Relaxed crystal structures

LaPrC4 (P4/mmm), relaxed in r2SCAN:
{"group": "P4/mmm", "cell": {"a": 3.922, "c": 6.539}, "sites": [["La", "1a", 0, 0, 0], ["Pr", "1d", 0.5, 0.5, 0.5], ["C", "2g", 0, 0, 0.4014], ["C", "2h", 0.5, 0.5, 0.0983]]}

KC8 (P6/mmm), relaxed in r2SCAN:
{"group": "P6/mmm", "cell": {"a": 4.955, "c": 5.329}, "sites": [["K", "1a", 0, 0, 0], ["C", "2d", "1/3", "2/3", 0.5], ["C", "6m", 0.1668, 0.3336, 0.5]]}

NaC8 (P6/mmm), relaxed in r2SCAN:
{"group": "P6/mmm", "cell": {"a": 4.962, "c": 4.498}, "sites": [["Na", "1a", 0, 0, 0], ["C", "2d", "1/3", "2/3", 0.5], ["C", "6m", 0.1673, 0.3346, 0.5]]}

KC8 (Fmmm), relaxed in r2SCAN:
{"group": "Fmmm", "cell": {"a": 4.952, "b": 8.577, "c": 10.57}, "sites": [["K", "4a", 0, 0, 0], ["C", "16m", 0, 0.1667, 0.2523], ["C", "16k", 0.25, 0.0834, 0.25]]}

BaBC7 (P-6m2), relaxed in PBEsol:
{"group": "P-6m2", "cell": {"a": 5.065, "c": 5.191}, "sites": [["Ba", "1a", 0, 0, 0], ["B", "1d", "1/3", "2/3", 0.5], ["C", "1f", "2/3", "1/3", 0.5], ["C", "3k", 0.1627, 0.8373, 0.5], ["C", "3k", 0.8346, 0.1654, 0.5]]}

KC8 (P6/mmm), relaxed in PBEsol:
{"group": "P6/mmm", "cell": {"a": 4.963, "c": 5.231}, "sites": [["K", "1a", 0, 0, 0], ["C", "2d", "1/3", "2/3", 0.5], ["C", "6m", 0.1669, 0.3338, 0.5]]}

CsC4Bi (P-3m1), relaxed in PBEsol:
{"group": "P-3m1", "cell": {"a": 4.97, "c": 12.088}, "sites": [["Cs", "2c", 0, 0, 0.2429], ["Bi", "2d", "1/3", "2/3", 0.0402], ["C", "2d", "1/3", "2/3", 0.5], ["C", "6i", 0.1667, 0.8333, 0.5]]}

KC8 (Pmmm), relaxed in r2SCAN:
{"group": "Pmmm", "cell": {"a": 4.955, "b": 4.296, "c": 5.293}, "sites": [["K", "1a", 0, 0, 0], ["C", "2n", 0, 0.3333, 0.5], ["C", "2p", 0.5, 0.3337, 0.5], ["C", "4z", 0.2506, 0.1669, 0.5]]}

RbC8 (Pmmm), relaxed in r2SCAN:
{"group": "Pmmm", "cell": {"a": 4.952, "b": 4.295, "c": 5.669}, "sites": [["Rb", "1a", 0, 0, 0], ["C", "2n", 0, 0.3334, 0.5], ["C", "2p", 0.5, 0.3334, 0.5], ["C", "4z", 0.2505, 0.1667, 0.5]]}

SrC5 (Cmmm), relaxed in r2SCAN:
{"group": "Cmmm", "cell": {"a": 12.586, "b": 4.312, "c": 5.051}, "sites": [["Sr", "4g", 0.1287, 0, 0], ["C", "4j", 0, 0.1681, 0.5], ["C", "8q", 0.1998, 0.1672, 0.5], ["C", "8q", 0.3997, 0.167, 0.5]]}

RbC8 (P6/mmm), relaxed in r2SCAN:
{"group": "P6/mmm", "cell": {"a": 4.948, "c": 5.726}, "sites": [["Rb", "1a", 0, 0, 0], ["C", "2d", "1/3", "2/3", 0.5], ["C", "6m", 0.1666, 0.3332, 0.5]]}
